Relaxed structures: Cmcm Sr3Sn2O7(100) on Pna21 BiInO3(110)

2 cells of Sr3Sn2O7(100) on 1 of BiInO3(110), with [011] along [1-10]; the film is strained by +2.6% and +0.5% in the plane and −0.9% along its normal. The learned potential PET-MAD placed the film on the substrate, for up to three pairs of terminations. DFT then relaxed up to 6 Å on each side of the interface, with the rest of the substrate held and the rest of the film rigid, and the same atoms of each slab alone.

The interface (20 Bi, 20 In, 116 O, 16 Sn and 24 Sr atoms), relaxed in r2SCAN+rVV10:
196
Lattice="8.1991 0 0 0 8.3225 0 0 0 53.76" pbc="T T F"
O 2.916 5.25 6.731
O 7.998 5.926 6.661
Bi 0.975 4.319 6.958
Bi 4.972 4.267 6.973
O 6.957 3.767 8.048
O 5.208 6.026 8.042
O 5.197 1.103 8.418
O 2.432 8.136 8.509
In 7.249 6.088 8.614
In 3.117 6.223 8.589
In 3.215 1.72 8.762
In 7.141 1.853 8.786
O 3.892 3.711 8.764
O 1.152 5.233 8.976
O 1.049 1.975 9.339
O 7.469 8.073 9.335
Bi 1.214 0.002 10.44
Bi 5.324 8.304 10.479
O 6.738 5.413 10.66
O 3.674 6.054 10.674
O 3.415 1.198 10.832
O 6.377 1.946 10.789
Bi 4.835 4.208 10.904
Bi 0.738 4.132 11.003
O 0.906 6.073 12.044
O 2.688 3.87 12.108
O 0.854 1.204 12.378
O 6.38 8.034 12.508
In 2.922 1.855 12.785
In 7.024 1.855 12.788
In 2.926 6.017 12.786
In 7.023 6.017 12.784
O 7.666 3.872 13.064
O 4.994 5.366 13.193
O 3.162 8.034 13.444
O 4.948 1.941 13.506
Bi 1.009 8.309 14.597
Bi 5.099 8.309 14.586
O 2.078 1.941 14.813
O 2.394 5.366 14.786
O 7.619 6.102 14.85
O 7.304 1.204 14.877
Bi 0.489 4.148 15.066
Bi 4.598 4.148 15.077
O 6.535 3.872 16.219
O 4.749 6.102 16.157
O 4.703 1.204 16.47
O 2.031 8.034 16.6
In 2.675 1.855 16.88
In 6.772 1.855 16.877
In 2.673 6.017 16.875
In 6.776 6.017 16.878
O 3.317 3.872 17.155
O 0.645 5.366 17.285
O 7.012 8.034 17.536
O 0.599 1.941 17.598
Bi 0.75 8.309 18.678
Bi 4.859 8.309 18.689
O 5.928 1.941 18.905
O 6.244 5.366 18.878
O 3.27 6.102 18.942
O 2.954 1.204 18.969
Bi 0.249 4.148 19.169
Bi 4.339 4.148 19.158
O 0.4 6.102 20.249
O 2.186 3.872 20.311
O 0.354 1.204 20.562
O 5.881 8.034 20.692
In 2.422 1.855 20.969
In 6.525 1.855 20.971
In 2.426 6.017 20.97
In 6.523 6.017 20.967
O 7.167 3.872 21.247
O 4.495 5.366 21.377
O 2.635 8.042 21.62
O 4.45 1.902 21.695
Bi 4.606 8.303 22.749
Bi 0.553 8.306 22.787
O 1.907 5.37 22.908
O 1.574 1.911 23.022
O 7.104 6.113 23.025
O 6.766 1.146 23.149
Bi 4.14 4.138 23.339
Bi 0.041 4.182 23.277
O 6.07 3.914 24.498
O 4.305 6.072 24.471
O 4.236 1.191 24.632
O 1.636 7.971 24.775
In 2.175 5.919 24.96
In 2.173 1.901 25.074
In 6.239 1.94 25.101
In 6.393 5.967 25.061
O 2.772 3.885 25.173
O 0.197 5.347 25.326
O 8.196 1.646 25.849
O 6.478 7.376 26.582
Bi 4.292 0.058 26.839
Bi 0.432 8.233 26.916
O 5.426 1.768 27.038
O 2.386 1.214 27.088
O 7.967 0.569 28.914
Sr 2.436 2.738 28.975
Sr 6.559 2.683 28.969
O 0.458 4.34 28.995
O 4.151 4.704 29.012
O 4.431 8.08 28.988
Sr 6.418 6.607 29.149
Sr 2.437 6.417 29.309
O 2.261 0.613 30.604
O 4.601 2.376 30.66
O 6.401 4.745 30.779
O 0.441 6.625 30.762
Sn 0.226 0.371 30.929
Sn 4.308 0.337 30.953
Sn 0.243 4.498 30.974
Sn 4.373 4.475 30.992
O 6.366 0.068 31.23
O 8.196 2.416 31.213
O 2.304 4.325 31.26
O 4.091 6.579 31.31
O 0.566 0.15 32.948
Sr 6.321 2.301 32.937
Sr 2.192 2.369 32.947
O 4.038 0.647 32.951
O 4.673 4.213 32.968
O 8.185 4.791 32.962
Sr 2.197 6.518 32.999
Sr 6.318 6.52 32.952
O 6.364 0.32 34.639
O 2.264 4.482 34.639
O 0.218 2.399 34.695
O 4.318 6.56 34.695
Sn 0.219 0.317 34.958
Sn 4.307 0.318 34.958
Sn 0.208 4.479 34.958
Sn 4.319 4.478 34.958
O 2.264 0.314 35.236
O 4.311 2.398 35.15
O 6.364 4.475 35.236
O 0.211 6.559 35.15
Sr 6.394 2.329 36.738
Sr 2.225 2.458 36.737
Sr 2.294 6.49 36.738
Sr 6.325 6.619 36.737
O 4.567 0.125 36.968
O 8.165 0.515 36.967
O 0.468 4.286 36.968
O 4.065 4.676 36.967
O 2.52 2.204 39.109
O 6.111 2.599 39.109
O 6.62 6.365 39.109
O 2.012 6.76 39.109
Sr 0.247 0.245 39.341
Sr 4.275 0.381 39.34
Sr 4.346 4.407 39.341
Sr 0.175 4.543 39.34
O 0.215 2.397 40.842
O 4.314 6.558 40.842
O 6.363 0.318 40.925
O 2.263 4.48 40.925
Sn 2.257 2.399 41.119
Sn 6.37 2.398 41.119
Sn 2.27 6.559 41.119
Sn 6.357 6.56 41.119
O 2.264 0.318 41.382
O 4.314 2.398 41.439
O 6.364 4.479 41.382
O 0.215 6.559 41.439
Sr 0.243 0.326 43.106
Sr 4.29 0.317 43.109
O 6.743 2.215 43.117
O 1.877 2.575 43.118
Sr 0.19 4.478 43.109
Sr 4.343 4.487 43.106
O 2.644 6.376 43.117
O 5.977 6.737 43.118
O 4.311 2.418 44.727
O 0.211 6.58 44.727
O 2.286 0.314 44.925
O 6.386 4.476 44.925
Sn 2.244 2.4 45.117
Sn 6.377 2.389 45.118
Sn 2.278 6.551 45.118
Sn 6.344 6.561 45.117
O 6.339 0.314 45.208
O 2.239 4.475 45.208
O 0.211 2.373 45.471
O 4.311 6.534 45.471
Sr 0.208 0.132 46.846
Sr 4.306 0.486 46.845
Sr 4.307 4.293 46.846
Sr 0.206 4.647 46.845
O 2.634 2.31 47.093
O 5.986 2.485 47.092
O 6.734 6.472 47.093
O 1.887 6.646 47.092

The strained slab of Cmcm Sr3Sn2O7(100) alone (56 O, 16 Sn and 24 Sr atoms), relaxed in r2SCAN+rVV10:
96
Lattice="8.1991 0 0 0 8.3225 0 0 0 32" pbc="T T F"
O 4.623 0.175 6.938
O 0.025 0.637 6.939
O 0.532 4.323 6.939
O 4.139 4.814 6.938
Sr 6.272 2.159 7.149
Sr 2.011 2.312 7.141
Sr 2.173 6.313 7.149
Sr 6.113 6.499 7.143
O 3.975 2.399 8.714
O 6.342 4.145 8.68
O 8.077 6.554 8.713
O 2.24 8.312 8.673
Sn 0.19 0.296 8.921
Sn 4.273 0.311 8.922
Sn 0.176 4.468 8.921
Sn 4.293 4.462 8.919
O 6.339 0.617 9.232
O 0.487 2.393 9.201
O 2.243 4.779 9.234
O 4.586 6.561 9.203
O 0.465 0.021 10.922
O 3.94 0.535 10.923
Sr 2.326 2.49 10.942
Sr 6.431 2.478 10.944
O 4.567 4.189 10.921
O 8.045 4.692 10.923
Sr 2.332 6.637 10.945
Sr 6.424 6.645 10.943
O 6.363 0.34 12.609
O 2.263 4.501 12.609
O 0.217 2.418 12.664
O 4.317 6.58 12.664
Sn 0.218 0.336 12.927
Sn 4.306 0.337 12.927
Sn 0.207 4.499 12.927
Sn 4.318 4.497 12.927
O 4.31 2.418 13.119
O 0.21 6.579 13.119
O 2.263 0.333 13.205
O 6.363 4.495 13.205
Sr 6.393 2.348 14.707
Sr 2.224 2.477 14.706
Sr 2.293 6.51 14.707
Sr 6.324 6.638 14.706
O 4.566 0.144 14.937
O 8.164 0.535 14.937
O 0.467 4.306 14.937
O 4.064 4.696 14.937
O 2.519 2.224 17.079
O 6.11 2.618 17.079
O 6.619 6.385 17.079
O 2.011 6.78 17.079
Sr 0.246 0.265 17.31
Sr 4.274 0.401 17.309
Sr 4.346 4.426 17.31
Sr 0.175 4.562 17.309
O 0.214 2.417 18.811
O 4.313 6.578 18.811
O 6.362 0.338 18.895
O 2.263 4.499 18.895
Sn 2.256 2.419 19.088
Sn 6.369 2.417 19.088
Sn 2.269 6.579 19.088
Sn 6.356 6.58 19.088
O 2.263 0.338 19.351
O 4.313 2.418 19.408
O 6.363 4.499 19.351
O 0.214 6.579 19.408
Sr 0.242 0.345 21.075
Sr 4.289 0.336 21.078
O 6.743 2.235 21.087
O 1.876 2.595 21.087
Sr 0.189 4.498 21.078
Sr 4.342 4.507 21.075
O 2.643 6.396 21.087
O 5.976 6.756 21.087
O 4.31 2.438 22.697
O 0.21 6.599 22.697
O 2.285 0.334 22.894
O 6.385 4.495 22.894
Sn 2.244 2.42 23.087
Sn 6.377 2.409 23.087
Sn 2.277 6.57 23.087
Sn 6.343 6.581 23.087
O 6.338 0.334 23.177
O 2.238 4.495 23.177
O 0.21 2.393 23.44
O 4.31 6.554 23.44
Sr 0.207 0.151 24.815
Sr 4.305 0.505 24.814
Sr 4.306 4.312 24.815
Sr 0.206 4.667 24.814
O 2.633 2.33 25.062
O 5.985 2.505 25.061
O 6.733 6.491 25.062
O 1.886 6.666 25.061

The interface (20 Bi, 20 In, 116 O, 16 Sn and 24 Sr atoms), relaxed in r2SCAN+rVV10:
196
Lattice="8.1991 0 0 0 8.3225 0 0 0 53.76" pbc="T T F"
Bi 1.261 4.362 6.568
O 3.09 5.416 6.553
O 2.349 2.658 6.74
Bi 4.95 4.159 6.87
O 7.081 3.834 7.772
O 5.376 6.034 7.772
O 5.213 1.299 8.312
In 3.099 1.834 8.48
In 3.251 6.17 8.526
In 7.194 1.912 8.624
O 1.119 5.329 8.557
O 2.621 8.103 8.57
In 7.242 5.916 8.688
O 3.977 3.887 8.766
O 7.491 7.995 9.133
O 0.988 1.921 9.307
Bi 5.25 0.14 10.29
Bi 1.196 8.311 10.292
O 6.73 5.253 10.622
O 3.694 6.002 10.611
O 3.462 1.424 10.667
O 6.447 1.985 10.658
Bi 4.791 4.104 10.881
Bi 0.742 4.079 11.012
O 0.891 6.053 11.937
O 2.623 3.877 12.128
O 0.854 1.204 12.275
O 6.38 8.034 12.404
In 2.922 1.855 12.681
In 7.024 1.855 12.684
In 2.926 6.017 12.683
In 7.023 6.017 12.68
O 7.666 3.872 12.96
O 4.994 5.366 13.089
O 3.162 8.034 13.341
O 4.948 1.941 13.403
Bi 1.009 8.309 14.493
Bi 5.099 8.309 14.483
O 2.078 1.941 14.71
O 2.394 5.366 14.683
O 7.619 6.102 14.747
O 7.304 1.204 14.773
Bi 0.489 4.148 14.963
Bi 4.598 4.148 14.974
O 6.535 3.872 16.115
O 4.749 6.102 16.054
O 4.703 1.204 16.367
O 2.031 8.034 16.496
In 2.675 1.855 16.776
In 6.772 1.855 16.773
In 2.673 6.017 16.772
In 6.776 6.017 16.775
O 3.317 3.872 17.052
O 0.645 5.366 17.181
O 7.012 8.034 17.433
O 0.599 1.941 17.495
Bi 0.75 8.309 18.575
Bi 4.859 8.309 18.585
O 5.928 1.941 18.802
O 6.244 5.366 18.775
O 3.27 6.102 18.839
O 2.954 1.204 18.865
Bi 0.249 4.148 19.066
Bi 4.339 4.148 19.055
O 0.4 6.102 20.146
O 2.186 3.872 20.207
O 0.354 1.204 20.459
O 5.881 8.034 20.588
In 2.422 1.855 20.865
In 6.525 1.855 20.868
In 2.426 6.017 20.867
In 6.523 6.017 20.864
O 7.167 3.872 21.144
O 4.495 5.366 21.273
O 2.68 8.042 21.49
O 4.45 1.898 21.606
Bi 0.571 8.268 22.647
Bi 4.593 8.295 22.616
O 6.826 1.122 22.931
O 1.577 1.889 22.909
O 1.858 5.482 22.865
O 7.099 6.099 22.887
Bi 0.062 4.223 23.195
Bi 4.116 4.119 23.286
O 4.287 6.064 24.363
O 6.021 3.824 24.455
O 4.255 1.236 24.63
O 1.504 8.063 24.707
In 6.318 1.748 24.86
In 6.336 6.013 24.862
In 2.137 1.897 24.987
O 2.691 3.861 25.02
In 2.146 5.908 25.032
O 0.089 5.434 25.29
O 6.494 7.929 25.752
O 8.129 1.828 25.934
Bi 0.315 8.179 26.677
Bi 4.039 8.18 26.828
O 2.646 6.619 26.941
O 2.411 1.217 27.014
O 7.894 0.275 29.01
O 4.495 8.045 28.985
Sr 2.252 2.384 29.119
O 0.35 4.016 29.104
O 4.09 4.236 29.082
Sr 6.519 2.38 29.172
Sr 2.335 6.003 29.218
Sr 6.382 6.388 29.323
O 2.206 0.36 30.704
O 0.392 6.322 30.832
O 4.604 2.07 30.86
O 6.334 4.466 30.858
Sn 4.239 0.038 31.016
Sn 0.168 0.067 31.002
Sn 0.18 4.219 31.083
Sn 4.299 4.16 31.064
O 4.033 6.279 31.246
O 8.101 2.126 31.291
O 6.298 8.055 31.329
O 2.234 3.99 31.361
O 3.946 0.272 33.034
Sr 2.129 2.04 33.04
Sr 6.243 2.002 33.029
Sr 2.166 6.228 33.046
O 0.51 8.173 33.025
O 4.618 3.97 33.05
O 8.107 4.5 33.056
Sr 6.243 6.214 33.057
O 6.297 0.016 34.724
O 2.198 4.177 34.724
O 0.152 2.095 34.779
O 4.252 6.256 34.779
Sn 0.153 0.012 35.042
Sn 4.241 0.013 35.042
Sn 0.142 4.175 35.042
Sn 4.253 4.173 35.042
O 4.245 2.094 35.234
O 0.145 6.255 35.234
O 2.198 0.009 35.32
O 6.298 4.171 35.32
Sr 6.328 2.024 36.822
Sr 2.159 2.153 36.821
Sr 2.228 6.186 36.822
Sr 6.259 6.314 36.821
O 8.099 0.211 37.052
O 0.402 3.982 37.052
O 3.999 4.372 37.052
O 4.501 8.143 37.052
O 2.454 1.9 39.194
O 6.045 2.294 39.194
O 6.553 6.061 39.194
O 1.946 6.456 39.194
Sr 4.209 0.077 39.424
Sr 4.28 4.102 39.425
Sr 0.109 4.238 39.424
Sr 0.181 8.264 39.425
O 0.149 2.093 40.926
O 4.248 6.254 40.926
O 6.297 0.014 41.01
O 2.197 4.175 41.01
Sn 2.191 2.095 41.203
Sn 6.304 2.093 41.203
Sn 2.204 6.255 41.203
Sn 6.29 6.256 41.203
O 2.198 0.014 41.466
O 4.248 2.094 41.523
O 6.298 4.175 41.466
O 0.149 6.255 41.523
Sr 0.177 0.021 43.19
Sr 4.223 0.012 43.193
O 6.678 1.911 43.202
O 1.811 2.271 43.202
Sr 0.124 4.174 43.193
Sr 4.277 4.183 43.19
O 2.578 6.072 43.202
O 5.911 6.432 43.202
O 4.245 2.114 44.812
O 0.145 6.275 44.812
O 2.22 0.01 45.009
O 6.32 4.171 45.009
Sn 2.178 2.096 45.202
Sn 6.311 2.085 45.202
Sn 2.212 6.246 45.202
Sn 6.278 6.257 45.202
O 6.273 0.01 45.292
O 2.173 4.171 45.292
O 0.145 2.069 45.555
O 4.245 6.23 45.555
Sr 4.24 0.181 46.929
Sr 4.241 3.988 46.93
Sr 0.14 4.343 46.929
Sr 0.141 8.15 46.93
O 2.568 2.006 47.177
O 5.92 2.181 47.176
O 6.668 6.167 47.177
O 1.821 6.342 47.176

The interface (20 Bi, 20 In, 116 O, 16 Sn and 24 Sr atoms), relaxed in r2SCAN+rVV10:
196
Lattice="8.1991 0 0 0 8.3225 0 0 0 56" pbc="T T F"
Bi 1.804 0.416 7.415
O 8.114 0.907 7.917
O 2.711 2.173 7.888
Bi 5.139 3.819 8.361
O 5.202 5.979 9.125
O 7.079 3.942 9.198
O 5.282 1.857 9.376
O 2.564 8.061 9.386
In 7.414 1.817 9.633
In 3.12 1.898 9.903
In 7.22 5.972 9.895
In 3.18 6.12 9.936
O 3.714 3.993 10.064
O 1.121 5.635 10.349
O 7.459 8 10.559
O 1.075 1.941 10.672
Bi 5.439 0.095 11.667
Bi 1.204 8.309 11.665
O 3.477 1.27 11.935
O 6.498 1.951 11.902
O 6.731 5.35 11.896
O 3.807 6.123 11.96
Bi 0.74 4.209 12.086
Bi 4.824 4.16 12.164
O 2.684 3.883 13.276
O 0.893 6.141 13.258
O 0.854 1.204 13.535
O 6.38 8.034 13.664
In 2.922 1.855 13.941
In 7.024 1.855 13.944
In 2.926 6.017 13.943
In 7.023 6.017 13.94
O 7.666 3.872 14.22
O 4.994 5.366 14.349
O 3.162 8.034 14.601
O 4.948 1.941 14.662
Bi 5.099 8.309 15.742
Bi 1.009 8.309 15.753
O 2.394 5.366 15.943
O 7.304 1.204 16.033
O 2.078 1.941 15.97
O 7.619 6.102 16.006
Bi 0.489 4.148 16.223
Bi 4.598 4.148 16.233
O 4.749 6.102 17.314
O 6.535 3.872 17.375
O 4.703 1.204 17.627
O 2.031 8.034 17.756
In 2.675 1.855 18.036
In 6.772 1.855 18.033
In 2.673 6.017 18.032
In 6.776 6.017 18.035
O 3.317 3.872 18.312
O 0.645 5.366 18.441
O 7.012 8.034 18.693
O 0.599 1.941 18.754
Bi 0.75 8.309 19.834
Bi 4.859 8.309 19.845
O 6.244 5.366 20.035
O 2.954 1.204 20.125
O 5.928 1.941 20.061
O 3.27 6.102 20.098
Bi 0.249 4.148 20.325
Bi 4.339 4.148 20.315
O 0.4 6.102 21.405
O 2.186 3.872 21.467
O 0.354 1.204 21.719
O 5.881 8.034 21.848
In 2.422 1.855 22.125
In 6.525 1.855 22.128
In 2.426 6.017 22.127
In 6.523 6.017 22.124
O 7.167 3.872 22.404
O 4.495 5.366 22.533
O 4.454 1.915 22.805
O 2.64 8.047 22.785
Bi 0.55 8.266 23.88
Bi 4.604 0.036 23.958
O 1.495 1.932 24.072
O 1.783 5.503 24.108
O 6.802 1.15 24.19
O 6.995 6.075 24.212
Bi 8.151 4.258 24.391
Bi 4.194 4.129 24.479
O 4.269 6.044 25.538
O 4.26 1.464 25.702
O 6.075 3.84 25.715
O 1.684 8.12 25.947
In 2.176 1.876 26.057
In 6.361 1.786 26.166
In 2.187 6.019 26.224
O 2.669 3.869 26.268
In 6.215 6.046 26.415
O 0.096 6.061 26.76
O 0.19 1.819 27.024
O 6.481 8.162 27.053
Bi 0.24 8.057 27.811
Bi 3.958 4.232 28.33
O 5.648 5.42 28.342
O 2.725 5.888 28.263
O 7.75 0.06 30.37
O 4.056 0.672 30.468
O 3.562 4.132 30.463
O 0.047 4.595 30.491
Sr 6.199 6.307 30.526
Sr 6.082 2.044 30.623
Sr 1.919 6.212 30.576
Sr 1.988 2.159 30.701
O 5.952 4.044 32.147
O 4.198 6.419 32.148
O 1.865 8.236 32.166
O 0.072 2.237 32.267
Sn 3.927 0.182 32.402
Sn 8.035 0.156 32.424
Sn 8.027 4.334 32.438
Sn 3.944 4.35 32.484
O 5.986 0.451 32.698
O 7.78 6.435 32.698
O 3.654 2.295 32.765
O 1.901 4.588 32.768
O 0.163 0.386 34.435
Sr 5.899 2.326 34.433
O 7.737 4.078 34.428
Sr 1.799 6.506 34.438
Sr 5.923 6.539 34.438
O 3.676 8.215 34.413
Sr 1.792 2.34 34.461
O 4.308 4.61 34.454
O 5.962 0.211 36.116
O 1.863 4.373 36.116
O 3.916 2.294 36.172
O 8.016 6.455 36.172
Sn 3.906 0.214 36.435
Sn 8.017 0.215 36.434
Sn 3.918 4.377 36.434
Sn 8.006 4.375 36.435
O 8.009 2.295 36.627
O 3.909 6.456 36.627
O 1.863 0.218 36.713
O 5.962 4.38 36.713
Sr 5.923 2.236 38.214
Sr 1.893 2.364 38.215
Sr 1.824 6.397 38.214
Sr 5.993 6.526 38.215
O 7.764 0.017 38.444
O 4.166 0.407 38.445
O 3.664 4.178 38.444
O 0.066 4.568 38.445
O 1.611 2.094 40.586
O 6.218 2.489 40.587
O 5.71 6.256 40.586
O 2.119 6.65 40.587
Sr 3.874 0.151 40.817
Sr 8.045 0.286 40.818
Sr 7.973 4.312 40.817
Sr 3.945 4.448 40.818
O 3.913 2.296 42.319
O 8.012 6.457 42.319
O 5.962 0.213 42.402
O 1.862 4.375 42.402
Sn 1.869 2.296 42.596
Sn 5.955 2.294 42.596
Sn 1.856 6.455 42.596
Sn 5.969 6.457 42.596
O 1.863 0.214 42.859
O 8.012 2.295 42.916
O 5.962 4.375 42.859
O 3.913 6.456 42.916
Sr 3.888 0.215 44.586
Sr 8.041 0.206 44.583
O 5.576 2.118 44.595
O 2.243 2.478 44.594
Sr 3.941 4.367 44.583
Sr 7.988 4.377 44.586
O 1.476 6.279 44.595
O 6.342 6.639 44.594
O 8.009 2.275 46.204
O 3.91 6.436 46.204
O 1.885 0.217 46.402
O 5.984 4.379 46.402
Sn 1.877 2.304 46.595
Sn 5.943 2.293 46.594
Sn 1.843 6.454 46.594
Sn 5.976 6.465 46.595
O 5.937 0.218 46.685
O 1.838 4.379 46.685
O 3.909 2.32 46.948
O 8.009 6.481 46.948
Sr 3.905 0.046 48.322
Sr 8.005 0.4 48.323
Sr 8.004 4.207 48.322
Sr 3.906 4.562 48.323
O 1.485 2.208 48.569
O 6.333 2.383 48.57
O 5.585 6.369 48.569
O 2.233 6.544 48.57
